Relaxed structures: P-1 Ca2V2O7(001) on P-4m2 Ga2AsP(100) [zincblende (110)]

2 cells of Ca2V2O7(001) on 4 of Ga2AsP(100), with [010] along [011]; the film is strained by +0.1% and −4.8% in the plane and +2.5% along its normal. The learned potential PET-MAD placed the film on the substrate, for up to three pairs of terminations. DFT then relaxed up to 6 Å on each side of the interface, with the rest of the substrate held and the rest of the film rigid, and the same atoms of each slab alone.

The interface (24 As, 24 Ca, 48 Ga, 84 O, 24 P and 24 V atoms), relaxed in r2SCAN+rVV10:
228
Lattice="3.9122 5.5611 0 -11.7367 5.5611 0 0 0 56" pbc="T T F"
As 0 0.17 7.057
As -7.824 5.731 7.057
As -3.912 5.731 7.057
As 0 5.731 7.057
Ga -5.869 4.547 7.793
Ga -1.957 4.547 7.793
Ga 1.956 4.547 7.793
Ga -5.869 10.108 7.793
Ga 0.007 1.435 9.179
Ga -7.818 6.996 9.179
Ga -3.906 6.996 9.179
Ga 0.007 6.996 9.179
P -5.863 2.784 9.326
P -1.951 2.784 9.326
P -9.775 8.345 9.326
P -5.863 8.345 9.326
As 0.004 0.038 11.219
As -7.821 5.599 11.219
As -3.908 5.599 11.219
As 0.004 5.599 11.219
Ga -5.864 4.15 11.277
Ga -1.952 4.15 11.277
Ga 1.96 4.15 11.277
Ga -5.864 9.711 11.277
Ga 0 1.439 13.204
P -5.868 2.781 13.204
P -1.956 2.781 13.204
P 1.956 2.781 13.204
Ga -7.825 7 13.204
Ga -3.912 7 13.204
Ga 0 7 13.204
P -5.868 8.342 13.204
As 0 0 15.16
Ga -5.868 4.122 15.16
Ga -1.956 4.122 15.16
Ga 1.956 4.122 15.16
As -7.825 5.561 15.16
As -3.912 5.561 15.16
As 0 5.561 15.16
Ga -5.868 9.683 15.16
Ga 0 1.439 17.116
P -5.868 2.781 17.116
P -1.956 2.781 17.116
P 1.956 2.781 17.116
Ga -7.825 7 17.116
Ga -3.912 7 17.116
Ga 0 7 17.116
P -5.868 8.342 17.116
As 0 0 19.072
Ga -5.868 4.122 19.072
Ga -1.956 4.122 19.072
Ga 1.956 4.122 19.072
As -7.825 5.561 19.072
As -3.912 5.561 19.072
As 0 5.561 19.072
Ga -5.868 9.683 19.072
Ga 0 1.439 21.029
P -5.868 2.781 21.029
P -1.956 2.781 21.029
P 1.956 2.781 21.029
Ga -7.825 7 21.029
Ga -3.912 7 21.029
Ga 0 7 21.029
P -5.868 8.342 21.029
As 0 0 22.985
Ga -5.868 4.122 22.985
Ga -1.956 4.122 22.985
Ga 1.956 4.122 22.985
As -7.825 5.561 22.985
As -3.912 5.561 22.985
As 0 5.561 22.985
Ga -5.868 9.683 22.985
P -5.853 2.781 24.91
P -1.936 2.813 24.934
P 1.942 2.767 24.927
P -5.907 8.33 24.936
Ga -0.008 1.422 24.953
Ga -7.851 6.969 24.957
Ga -3.922 7.024 24.954
Ga 0.026 7.019 24.952
Ga -1.963 4.259 26.816
Ga -5.817 4.094 26.872
Ga 1.902 4.092 26.888
As -7.845 5.447 26.867
As 3.871 5.51 26.937
As -3.926 5.639 26.947
Ga -5.906 9.6 26.943
As 0.039 5.64 26.963
Ga -0.09 1.806 28.463
Ga -7.961 6.957 28.723
Ga 0.132 7.244 28.838
P 1.915 2.853 28.889
P -5.784 2.975 28.897
P -1.943 3.149 28.853
Ga -3.824 7.19 28.864
P -5.951 8.317 28.92
O -8.372 5.808 30.313
O 0.724 6.369 30.568
O -3.772 6.368 30.712
Ca -0.271 4.315 31.237
O -0.633 2.029 31.288
O -7.662 10.57 31.253
Ca -4.143 4.217 31.543
Ca -5.899 7.379 31.505
O -1.438 7.826 31.452
V -7.83 4.773 31.621
Ca -10.158 6.852 31.672
V -2.127 1.445 31.833
O 1.779 3.555 31.796
O -6.225 5.157 31.754
V -2.739 7.114 32.034
O -4.004 8.567 31.992
O -2.044 5.379 32.381
V -8.56 9.818 32.395
O -7.662 8.229 32.62
O -2.877 2.683 32.679
O -8.706 5.434 32.894
O 2.077 5.786 33.014
O -0.368 4.057 33.746
O -5.979 6.908 33.815
O -2.556 7.151 33.885
O 0.918 1.595 33.992
O -4.871 4.35 33.992
V -1.475 5.662 34.191
O -7.995 9.993 34.202
V -7.142 8.417 34.418
V 0.119 2.801 34.843
V -5.694 5.548 34.845
O -0.109 6.391 34.832
Ca -3.411 2.966 35.009
Ca -9.381 5.72 35.097
O -5.771 9.072 35.133
O -2.293 4.935 35.422
Ca 2.054 5.465 35.427
O -8.085 7.606 35.502
Ca -3.737 8.213 35.51
O -7.1 4.902 35.629
O -1.264 2.143 35.66
O 1.167 3.381 36.055
O -4.702 6.161 36.055
O -2.059 7.593 37.044
O -7.927 10.374 37.044
O -3.568 3.315 37.444
O -9.436 6.096 37.444
Ca -3.05 5.55 37.645
O 1.323 6.195 37.617
Ca -8.919 8.33 37.645
O -4.545 8.976 37.617
O -0.966 4.734 38.048
O -6.835 7.514 38.048
Ca -1.334 2.522 38.058
Ca -7.202 5.303 38.058
V -4.956 2.664 38.247
V -10.824 5.444 38.247
V 0.397 5.413 38.75
V -5.471 8.194 38.75
O 1.295 3.854 38.964
O -4.573 6.635 38.964
O 0.105 1.08 39.122
O -5.763 3.86 39.122
O -0.613 6.988 39.378
O -6.481 9.769 39.378
O -3.049 5.177 40.158
O -8.917 7.957 40.158
O -1.814 2.741 40.417
O -7.683 5.521 40.417
O 0.907 5.529 40.574
O -4.961 8.309 40.574
V 1.81 3.975 40.787
V -4.058 6.755 40.787
V -2.617 3.942 41.29
V -8.486 6.722 41.29
Ca -0.369 1.305 41.483
Ca -6.238 4.086 41.483
O 3.173 4.657 41.487
O -2.695 7.437 41.487
O 0.888 3.19 41.921
O -4.98 5.971 41.921
Ca -0.612 6.619 41.891
Ca -6.48 9.4 41.891
O -4.005 3.292 42.094
O -9.873 6.073 42.094
O -1.601 4.574 42.491
O -7.469 7.355 42.491
O 1.042 6.006 43.481
O -4.826 8.787 43.481
O -0.423 1.685 43.864
O -6.291 4.465 43.864
Ca 0.054 3.956 44.133
Ca -5.814 6.737 44.133
O -1.376 7.312 44.096
O -7.244 10.093 44.096
O 2.163 3.151 44.455
Ca -4.07 3.705 44.476
O -3.706 5.932 44.455
Ca -9.939 6.486 44.476
V -1.817 1.042 44.651
V -7.685 3.823 44.651
V -2.332 6.537 45.198
V -8.2 9.318 45.198
O -2.582 2.277 45.5
O -1.501 4.982 45.483
O -8.45 5.058 45.5
O -7.369 7.763 45.483
O 2.462 5.35 45.77
O -3.406 8.131 45.77
O 0.191 3.718 46.719
O -5.677 6.498 46.719
O -4.543 3.929 46.765
O -10.411 6.71 46.765
O -1.845 6.711 47.042
O -7.713 9.492 47.042
V -0.954 5.137 47.359
V -6.822 7.917 47.359
V 0.439 2.253 47.71
Ca -3.058 2.484 47.729
V -5.43 5.033 47.71
Ca -8.926 5.264 47.729
Ca 2.249 4.841 48.079
Ca -3.62 7.622 48.079
O 0.282 5.908 48.243
O -5.586 8.689 48.243
O -0.992 1.49 48.275
O -6.861 4.271 48.275
O -1.89 4.317 48.402
O -7.758 7.098 48.402
O 1.401 2.814 48.932
O -4.467 5.595 48.932

The strained slab of P-1 Ca2V2O7(001) alone (24 Ca, 84 O and 24 V atoms), relaxed in r2SCAN+rVV10:
132
Lattice="3.9122 5.5611 0 -11.7367 5.5611 0 0 0 32" pbc="T T F"
O 0.8 6.615 6.832
O -5.069 9.396 6.832
O -1.781 7.884 7.37
O -7.65 10.664 7.37
O -0.724 2.379 7.496
O -6.592 5.16 7.497
O 1.915 3.51 7.56
O -3.953 6.291 7.559
Ca -0.04 4.586 7.674
Ca -5.908 7.367 7.674
Ca -4.53 4.156 8.037
Ca -10.399 6.936 8.037
V -2.157 1.615 8.06
V -8.025 4.396 8.06
V -2.711 7.073 8.425
V -8.579 9.853 8.425
O -1.8 5.5 8.729
O -7.669 8.28 8.729
O -3.048 2.716 9.008
O -8.916 5.497 9.008
O 2.013 5.719 9.057
O -3.856 8.5 9.057
O -0.254 4.067 9.992
O -6.122 6.847 9.992
O 0.865 1.574 10.268
O -5.003 4.354 10.268
O -2.178 7.224 10.287
O -8.046 10.004 10.287
V -1.333 5.667 10.563
V -7.202 8.448 10.563
V 0.105 2.816 11.117
V -5.764 5.597 11.117
Ca -3.517 2.937 11.301
Ca -9.385 5.718 11.301
O 0.041 6.279 11.303
O -5.827 9.059 11.304
Ca 2.141 5.468 11.647
Ca -3.727 8.249 11.647
O -2.288 4.885 11.664
O -8.156 7.665 11.664
O -1.293 2.177 11.906
O -7.162 4.958 11.906
O 1.161 3.413 12.286
O -4.708 6.193 12.286
O -2.065 7.626 13.275
O -7.933 10.406 13.275
O -3.574 3.347 13.675
O -9.442 6.128 13.675
O 1.317 6.227 13.848
O -4.551 9.008 13.848
Ca -3.057 5.582 13.877
Ca -8.925 8.362 13.877
Ca -1.34 2.554 14.289
O -0.972 4.766 14.28
Ca -7.208 5.335 14.289
O -6.841 7.546 14.28
V -4.962 2.696 14.478
V -10.83 5.476 14.478
V 0.391 5.445 14.981
V -5.477 8.226 14.981
O 1.289 3.886 15.195
O -4.579 6.667 15.195
O 0.099 1.112 15.353
O -5.77 3.892 15.353
O -0.619 7.02 15.609
O -6.487 9.801 15.609
O -3.055 5.209 16.389
O -8.923 7.989 16.389
O -1.82 2.773 16.648
O -7.689 5.553 16.648
O 0.901 5.561 16.805
O -4.967 8.341 16.805
V 1.804 4.007 17.018
V -4.064 6.787 17.018
V -2.623 3.974 17.521
V -8.492 6.754 17.521
Ca -0.376 1.337 17.714
Ca -6.244 4.118 17.714
O 3.167 4.689 17.718
O -2.701 7.469 17.718
Ca -0.618 6.651 18.123
Ca -6.486 9.432 18.123
O 0.882 3.222 18.152
O -4.986 6.003 18.152
O -4.011 3.324 18.326
O -9.88 6.105 18.326
O -1.607 4.606 18.722
O -7.475 7.387 18.722
O 1.036 6.039 19.712
O -4.832 8.819 19.712
O -0.429 1.717 20.096
O -6.297 4.497 20.096
O -1.382 7.344 20.327
O -7.25 10.125 20.327
Ca 0.048 3.988 20.365
Ca -5.821 6.769 20.365
O 2.156 3.183 20.686
Ca -4.076 3.737 20.707
O -3.712 5.964 20.686
Ca -9.945 6.518 20.707
V -1.823 1.074 20.882
V -7.691 3.855 20.882
V -2.338 6.569 21.43
V -8.206 9.35 21.43
O -2.588 2.31 21.731
O -1.507 5.014 21.714
O -8.456 5.09 21.731
O -7.375 7.795 21.714
O 2.456 5.382 22.001
O -3.412 8.163 22.001
O 0.185 3.75 22.951
O -4.549 3.961 22.996
O -5.683 6.53 22.951
O -10.417 6.742 22.996
O -1.851 6.743 23.273
O -7.719 9.524 23.273
V -0.96 5.169 23.59
V -6.828 7.949 23.59
V 0.433 2.285 23.942
V -5.436 5.065 23.942
Ca -3.064 2.516 23.96
Ca -8.932 5.296 23.96
Ca 2.243 4.874 24.31
Ca -3.626 7.654 24.31
O -0.998 1.522 24.507
O -6.867 4.303 24.507
O 0.276 5.94 24.474
O -5.592 8.721 24.474
O -1.896 4.349 24.633
O -7.764 7.13 24.633
O 1.395 2.846 25.163
O -4.473 5.627 25.163

The interface (24 As, 24 Ca, 48 Ga, 84 O, 24 P and 24 V atoms), relaxed in r2SCAN+rVV10:
228
Lattice="3.9122 5.5611 0 -11.7367 5.5611 0 0 0 56" pbc="T T F"
As 0 0.17 6.715
As -7.824 5.731 6.715
As -3.912 5.731 6.715
As 0 5.731 6.715
Ga -5.869 4.547 7.451
Ga -1.957 4.547 7.451
Ga 1.956 4.547 7.451
Ga -5.869 10.108 7.451
Ga 0.007 1.435 8.837
Ga -7.818 6.996 8.837
Ga -3.906 6.996 8.837
Ga 0.007 6.996 8.837
P -5.863 2.784 8.985
P -1.951 2.784 8.985
P -9.775 8.345 8.985
P -5.863 8.345 8.985
As 0.004 0.038 10.877
Ga -5.864 4.15 10.935
Ga -1.952 4.15 10.935
Ga 1.96 4.15 10.935
As -7.821 5.599 10.877
As -3.908 5.599 10.877
As 0.004 5.599 10.877
Ga -5.864 9.711 10.935
Ga 0 1.439 12.862
P -5.868 2.781 12.862
P -1.956 2.781 12.862
P 1.956 2.781 12.862
Ga -7.825 7 12.862
Ga -3.912 7 12.862
Ga 0 7 12.862
P -5.868 8.342 12.862
As 0 0 14.818
Ga -5.868 4.122 14.818
Ga -1.956 4.122 14.818
Ga 1.956 4.122 14.818
As -7.825 5.561 14.818
As -3.912 5.561 14.818
As 0 5.561 14.818
Ga -5.868 9.683 14.818
Ga 0 1.439 16.775
P -5.868 2.781 16.775
P -1.956 2.781 16.775
P 1.956 2.781 16.775
Ga -7.825 7 16.775
Ga -3.912 7 16.775
Ga 0 7 16.775
P -5.868 8.342 16.775
As 0 0 18.731
Ga -5.868 4.122 18.731
Ga -1.956 4.122 18.731
Ga 1.956 4.122 18.731
As -7.825 5.561 18.731
As -3.912 5.561 18.731
As 0 5.561 18.731
Ga -5.868 9.683 18.731
Ga 0 1.439 20.687
P -5.868 2.781 20.687
P -1.956 2.781 20.687
P 1.956 2.781 20.687
Ga -7.825 7 20.687
Ga -3.912 7 20.687
Ga 0 7 20.687
P -5.868 8.342 20.687
As 0 0 22.643
Ga -5.868 4.122 22.643
Ga -1.956 4.122 22.643
Ga 1.956 4.122 22.643
As -7.825 5.561 22.643
As -3.912 5.561 22.643
As 0 5.561 22.643
Ga -5.868 9.683 22.643
Ga 0.004 1.462 24.589
P -5.868 2.791 24.61
P -1.973 2.774 24.619
P 1.967 2.809 24.608
Ga -7.803 7.037 24.581
Ga -3.895 6.987 24.603
Ga -0.016 6.982 24.606
P -5.836 8.365 24.589
As -0.036 5.516 26.546
Ga -5.79 9.773 26.502
Ga -5.9 4.115 26.599
Ga 1.966 4.147 26.594
As -3.903 5.5 26.581
As -11.706 5.576 26.562
As -7.768 5.655 26.56
Ga -1.96 4.03 26.657
Ga -3.885 7.357 28.079
Ga 0.059 1.792 28.187
Ga -7.746 7.32 28.335
Ga -0.104 7.092 28.374
P -5.758 8.613 28.53
P 2.016 2.996 28.647
P -2.009 2.768 28.703
P -5.895 2.943 28.654
O -0.505 5.812 29.809
O -7.527 6.403 30.038
O 0 3.161 31.045
O -10.498 6.032 31.028
Ca -8.635 4.688 31.141
V -0.233 4.96 31.212
O -4.879 6.114 31.205
O -4.159 3.208 31.286
V -6.482 7.017 31.293
O -6.398 8.675 31.551
V 0.946 1.897 31.873
V -5.088 4.396 31.941
O 1.146 5.651 31.896
Ca -2.207 2.404 31.96
O -6.662 3.705 32.127
O -1.665 4.966 32.176
Ca -8.41 10.17 32.329
Ca -2.945 6.996 32.405
O -7.192 6.339 32.607
O -9.463 8.082 32.684
O -0.262 1.342 32.943
O -4.463 4.688 33.474
O -1.356 6.82 34.088
O -7.221 9.456 34.098
O -2.71 2.415 34.355
O -8.676 5.156 34.443
O -3.904 7.947 34.389
O 2.164 5.236 34.566
Ca -8.149 7.378 34.593
Ca -2.262 4.66 34.662
O -0.161 3.854 34.845
Ca -6.466 4.293 34.905
O -6.107 6.518 35.147
Ca -0.551 1.617 35.17
V -0.204 7.357 35.196
V -6.135 10.101 35.226
V 1.189 4.488 35.652
V -4.723 7.257 35.683
O 2.015 2.894 35.901
O -3.728 5.763 35.906
O -4.859 3.006 36.094
O -10.801 5.753 36.129
O 0.196 6.064 36.31
O -5.673 8.845 36.31
O -2.24 4.253 37.09
O -8.109 7.033 37.09
O -1.006 1.817 37.348
O -6.874 4.597 37.348
O 1.716 4.605 37.506
O -4.153 7.385 37.506
V -3.25 5.832 37.719
V -9.119 8.612 37.719
V -1.809 3.018 38.222
V -7.678 5.798 38.222
Ca -5.429 3.162 38.414
Ca -11.298 5.942 38.414
O -1.887 6.513 38.419
O -7.755 9.294 38.419
Ca 0.197 5.695 38.823
Ca -5.672 8.476 38.823
O -4.172 5.047 38.853
O -10.04 7.827 38.853
O -3.197 2.368 39.026
O -9.065 5.149 39.026
O -0.792 3.651 39.423
O -6.661 6.431 39.423
O 1.85 5.083 40.412
O -4.018 7.863 40.412
O 0.341 0.804 40.812
O -5.527 3.585 40.812
Ca 0.859 3.039 41.013
Ca -5.01 5.819 41.013
O -0.636 6.465 40.985
O -6.504 9.246 40.985
Ca -3.293 2.792 41.426
O -2.925 5.003 41.416
Ca -9.161 5.573 41.426
O -8.794 7.784 41.416
V 2.865 5.714 41.615
V -3.003 8.495 41.615
V -1.562 5.683 42.118
V -7.43 8.463 42.118
O -0.664 4.124 42.332
O -6.532 6.905 42.332
O -1.854 1.349 42.49
O -7.723 4.13 42.49
O -2.572 7.258 42.746
O -8.44 10.039 42.746
O 0.861 2.666 43.526
O -5.008 5.447 43.526
O -3.773 3.01 43.785
O -9.642 5.791 43.785
O -1.035 5.814 43.939
O -6.903 8.595 43.939
V -0.145 4.258 44.167
V -6.013 7.038 44.167
V -4.594 4.193 44.642
V -10.463 6.974 44.642
Ca -2.282 1.588 44.791
Ca -8.151 4.369 44.791
O 1.251 4.92 44.784
O -4.617 7.701 44.784
O -1.043 3.509 45.332
O -6.911 6.29 45.332
Ca -2.58 6.808 45.284
Ca -8.448 9.589 45.284
O -0.125 0.728 45.379
O -5.993 3.509 45.379
O -3.634 4.769 45.922
O -9.502 7.549 45.922
O -2.382 1.908 47.123
O -8.25 4.689 47.123
O -0.959 6.208 47.062
O -6.827 8.989 47.062
O 2.326 4.729 47.268
O -3.542 7.51 47.268
Ca -0.231 1.096 47.673
Ca -6.099 3.876 47.673
Ca -2.162 4.241 47.698
Ca -8.03 7.022 47.698
O -0.041 3.324 48.119
O -5.91 6.105 48.119
V 0.201 6.919 48.065
V -5.668 9.699 48.065
V 1.417 4.128 48.548
V -4.451 6.908 48.548
O -4.297 2.815 48.657
O -10.165 5.596 48.657
O -3.447 5.803 49.255
O 0.851 5.752 49.259
O -5.018 8.532 49.259
O -9.316 8.584 49.255

The strained slab of P-1 Ca2V2O7(001) alone (24 Ca, 84 O and 24 V atoms), relaxed in r2SCAN+rVV10:
132
Lattice="3.9122 5.5611 0 -11.7367 5.5611 0 0 0 32" pbc="T T F"
O 0.221 3.015 6.671
O -1.338 5.74 6.654
O -5.65 5.794 6.67
O -7.209 8.522 6.659
O -4.418 3.172 7.272
O -10.284 5.954 7.274
V -0.341 4.649 7.381
V -6.211 7.428 7.382
O 1.113 5.457 7.824
O -4.755 8.234 7.824
V 0.874 1.855 7.867
V -4.997 4.634 7.866
Ca -2.631 7.315 8.24
Ca -8.5 10.098 8.242
Ca -2.608 2.12 8.254
Ca -8.478 4.897 8.256
O -1.263 4.045 8.65
O -7.131 6.822 8.652
O -0.455 1.308 8.814
O -6.324 4.086 8.813
O -3.831 5.339 8.87
O -9.698 8.121 8.873
O -1.154 6.788 10.003
O -7.021 9.569 10.002
O -2.707 2.488 10.554
Ca -2.192 4.745 10.643
O -8.575 5.269 10.555
O 2.139 5.262 10.605
Ca -8.06 7.526 10.644
O -3.73 8.043 10.605
Ca -0.533 1.625 11.142
O -0.159 3.844 11.125
Ca -6.401 4.404 11.142
O -6.027 6.624 11.126
V -0.195 7.359 11.289
V -6.063 10.14 11.29
V 1.232 4.507 11.759
V -4.637 7.288 11.759
O -3.753 5.722 11.984
O -9.622 8.502 11.984
O -4.938 2.963 12.167
O -10.807 5.743 12.167
O 0.222 6.096 12.391
O -5.647 8.877 12.391
O -2.215 4.285 13.171
O -8.083 7.065 13.171
O -0.98 1.848 13.43
O -6.848 4.629 13.43
O 1.741 4.637 13.588
O -4.127 7.417 13.588
V -3.224 5.863 13.8
V -9.093 8.644 13.8
V -1.783 3.049 14.303
V -7.652 5.83 14.303
Ca -5.404 3.193 14.496
Ca -11.272 5.974 14.496
O -1.861 6.545 14.501
O -7.729 9.326 14.501
O -4.146 5.079 14.935
Ca 0.222 5.727 14.905
O -10.014 7.859 14.935
Ca -5.646 8.508 14.905
O -3.171 2.4 15.108
O -9.039 5.18 15.108
O -0.767 3.682 15.504
O -6.635 6.463 15.504
O 1.876 5.114 16.494
O -3.992 7.895 16.494
O 0.367 0.836 16.893
O -5.501 3.616 16.893
Ca 0.885 3.071 17.095
Ca -4.984 5.851 17.095
O -0.61 6.497 17.067
O -6.478 9.277 17.067
Ca -3.267 2.824 17.507
O -2.899 5.035 17.498
Ca -9.135 5.604 17.507
O -8.768 7.815 17.498
V 2.891 5.746 17.696
V -2.977 8.526 17.696
V -1.536 5.714 18.199
V -7.404 8.495 18.199
O -0.638 4.156 18.413
O -6.506 6.936 18.413
O -1.829 1.381 18.571
O -7.697 4.162 18.571
O -2.546 7.29 18.828
O -8.414 10.07 18.828
O 0.886 2.697 19.608
O -4.982 5.478 19.608
O -3.748 3.042 19.866
O -9.616 5.823 19.866
O -1.009 5.846 20.021
O -6.877 8.627 20.021
V -0.119 4.289 20.248
V -5.987 7.07 20.248
V -4.568 4.225 20.724
V -10.437 7.005 20.724
Ca -2.256 1.62 20.872
Ca -8.125 4.4 20.872
O 1.277 4.952 20.866
O -4.591 7.733 20.866
O -1.017 3.541 21.413
O -6.885 6.321 21.413
Ca -2.554 6.84 21.366
Ca -8.422 9.62 21.366
O -0.099 0.759 21.46
O -5.967 3.54 21.46
O -3.608 4.8 22.003
O -9.476 7.581 22.003
O -0.933 6.24 23.143
O -6.802 9.02 23.143
O -2.356 1.94 23.205
O -8.224 4.72 23.205
O 2.352 4.761 23.349
O -3.517 7.542 23.349
Ca -0.205 1.127 23.754
Ca -6.073 3.908 23.754
Ca -2.136 4.273 23.78
Ca -8.004 7.053 23.78
V 0.227 6.95 24.146
V -5.642 9.731 24.146
O -0.015 3.356 24.201
O -5.884 6.137 24.201
V 1.443 4.159 24.63
V -4.425 6.94 24.63
O -4.271 2.847 24.738
O -10.139 5.627 24.738
O -3.421 5.835 25.336
O 0.877 5.783 25.34
O -9.29 8.615 25.336
O -4.992 8.564 25.34

The interface (24 As, 24 Ca, 48 Ga, 84 O, 24 P and 24 V atoms), relaxed in r2SCAN+rVV10:
228
Lattice="3.9122 5.5611 0 -11.7367 5.5611 0 0 0 56" pbc="T T F"
P -5.868 2.947 6.773
P -1.956 2.947 6.773
P 1.956 2.947 6.773
P -5.868 8.508 6.773
Ga -0.001 1.808 7.314
Ga -7.826 7.369 7.314
Ga -3.914 7.369 7.314
Ga -0.001 7.369 7.314
Ga -5.863 4.116 8.84
Ga -1.951 4.116 8.84
Ga 1.962 4.116 8.84
Ga -5.863 9.678 8.84
As -7.82 5.553 8.884
As -3.907 5.553 8.884
As 0.005 5.553 8.884
As -7.82 11.114 8.884
P -5.867 2.796 10.841
P -1.955 2.796 10.841
P 1.958 2.796 10.841
P -5.867 8.357 10.841
Ga 0.002 1.444 10.855
Ga -7.823 7.005 10.855
Ga -3.91 7.005 10.855
Ga 0.002 7.005 10.855
As 0 0 12.802
Ga -5.868 4.122 12.802
Ga -1.956 4.122 12.802
Ga 1.956 4.122 12.802
As -7.825 5.561 12.802
As -3.912 5.561 12.802
As 0 5.561 12.802
Ga -5.868 9.683 12.802
Ga 0 1.439 14.758
P -5.868 2.781 14.758
P -1.956 2.781 14.758
P 1.956 2.781 14.758
Ga -7.825 7 14.758
Ga -3.912 7 14.758
Ga 0 7 14.758
P -5.868 8.342 14.758
As 0 0 16.714
Ga -5.868 4.122 16.714
Ga -1.956 4.122 16.714
Ga 1.956 4.122 16.714
As -7.825 5.561 16.714
As -3.912 5.561 16.714
As 0 5.561 16.714
Ga -5.868 9.683 16.714
Ga 0 1.439 18.67
P -5.868 2.781 18.67
P -1.956 2.781 18.67
P 1.956 2.781 18.67
Ga -7.825 7 18.67
Ga -3.912 7 18.67
Ga 0 7 18.67
P -5.868 8.342 18.67
As 0 0 20.626
Ga -5.868 4.122 20.626
Ga -1.956 4.122 20.626
Ga 1.956 4.122 20.626
As -7.825 5.561 20.626
As -3.912 5.561 20.626
As 0 5.561 20.626
Ga -5.868 9.683 20.626
Ga 0 1.439 22.582
P -5.868 2.781 22.582
P -1.956 2.781 22.582
P 1.956 2.781 22.582
Ga -7.825 7 22.582
Ga -3.912 7 22.582
Ga 0 7 22.582
P -5.868 8.342 22.582
Ga -5.889 4.102 24.538
Ga -1.959 4.166 24.499
Ga 1.983 4.169 24.506
As -11.705 5.599 24.544
Ga -5.854 9.684 24.52
As -7.821 5.581 24.582
As -3.943 5.564 24.574
As 0.013 5.597 24.573
Ga 0.069 1.547 26.464
P -1.934 2.813 26.45
P 2.018 2.874 26.472
P -5.871 8.303 26.49
P -1.997 8.273 26.462
Ga -3.938 6.905 26.634
Ga -7.852 6.987 26.605
Ga 0.019 7.01 26.593
Ga -5.869 10.11 27.943
Ga -1.906 4.518 28.046
Ga 2.065 4.438 28.243
Ga -5.983 4.178 28.282
As 0.084 0.334 28.534
As -3.995 5.53 28.721
As -7.849 5.698 28.712
As 0.079 5.751 28.696
O -2.41 8.388 29.686
O 2.395 3.511 29.932
O -0.712 3.017 31.049
O -1.939 5.74 31.041
V -2.202 7.556 31.115
O -6.754 8.41 31.066
Ca 1.259 1.825 31.159
V -8.214 9.49 31.212
O -6.21 5.457 31.382
O -7.634 11.004 31.594
O -4.759 2.687 31.853
V -1.004 4.465 31.856
V -6.997 6.797 31.937
Ca -4.139 4.99 31.954
O -3.645 7.566 32.059
O -8.603 6.282 32.235
Ca -4.984 9.57 32.348
Ca -2.685 1.687 32.387
O -9.068 8.945 32.514
O 0.33 5.084 32.666
O -2.229 3.931 32.926
O -6.328 7.215 33.427
O -1.301 0.892 33.987
O -7.223 3.815 34.047
O -4.651 4.972 34.341
O 1.137 2.163 34.406
O -9.752 4.934 34.382
O -3.683 2.24 34.534
Ca 1.675 4.38 34.531
Ca -4.207 7.231 34.621
O -2.099 6.42 34.796
Ca -8.395 6.838 34.839
Ca -2.488 4.188 35.144
O -8.049 9.059 35.097
V -0.241 1.524 35.159
V -6.071 4.349 35.153
V -0.759 7.048 35.614
V -6.674 9.804 35.652
O 0.07 5.45 35.855
O -5.687 8.3 35.876
O -1.021 2.717 36.066
O -6.816 5.551 36.06
O -5.671 3.051 36.269
O -11.539 5.832 36.269
O 1.674 4.021 37.049
O -4.195 6.801 37.049
O -2.96 4.365 37.308
O -8.829 7.146 37.308
O -0.239 7.153 37.465
O -6.107 9.934 37.465
V 0.664 5.599 37.678
V -5.204 8.38 37.678
V -3.763 5.566 38.181
V -9.632 8.347 38.181
Ca -1.515 2.93 38.374
Ca -7.384 5.71 38.374
O 2.027 6.281 38.378
O -3.841 9.062 38.378
O -0.258 4.815 38.812
O -6.126 7.595 38.812
Ca -1.758 8.244 38.782
Ca -7.626 11.024 38.782
O 0.717 2.136 38.986
O -5.151 4.917 38.986
O -2.747 6.199 39.382
O -8.615 8.979 39.382
O -4.016 2.07 40.372
O -9.884 4.85 40.372
O -1.613 3.353 40.771
O -7.481 6.133 40.771
O -0.634 0.672 40.944
O -6.503 3.452 40.944
Ca -1.095 5.587 40.973
Ca -6.964 8.368 40.973
Ca 0.621 2.56 41.385
O 0.989 4.771 41.376
Ca -5.247 5.34 41.385
O -4.88 7.552 41.376
V -3.001 2.701 41.574
V -8.869 5.482 41.574
V 2.352 5.45 42.077
V -3.516 8.231 42.077
O -2.618 6.672 42.291
O -8.486 9.453 42.291
O -3.809 3.898 42.449
O -9.677 6.678 42.449
O -2.57 1.464 42.706
O -8.438 4.245 42.706
O -1.094 5.214 43.486
O -6.962 7.995 43.486
O 0.141 2.778 43.744
O -5.728 5.559 43.744
O 2.879 5.582 43.898
O -2.989 8.363 43.898
V -2.099 6.806 44.126
V -7.968 9.586 44.126
V -0.68 3.961 44.602
V -6.548 6.742 44.602
O -0.703 7.469 44.744
O -6.572 10.249 44.744
Ca -4.237 4.136 44.75
Ca -10.105 6.917 44.75
Ca 1.334 6.576 45.244
Ca -4.534 9.357 45.244
O -2.079 3.276 45.338
O -7.948 6.057 45.338
O -2.997 6.058 45.291
O -8.865 8.838 45.291
O 0.281 4.536 45.881
O -5.588 7.317 45.881
O 2.955 5.976 47.021
O -2.913 8.756 47.021
O -4.336 4.456 47.082
O -10.204 7.237 47.082
O -3.541 1.717 47.227
O -9.409 4.497 47.227
Ca -2.185 3.644 47.632
Ca -8.053 6.424 47.632
Ca 1.752 4.009 47.658
Ca -4.116 6.79 47.658
V 0.203 1.125 48.024
V -5.666 3.906 48.024
O -1.996 5.873 48.078
O -7.864 8.653 48.078
V -0.537 6.676 48.507
V -6.405 9.457 48.507
O -0.383 2.583 48.616
O -6.251 5.363 48.616
O -5.016 2.739 49.218
O -10.884 5.519 49.218
O 0.467 5.571 49.214
O -5.402 8.351 49.214
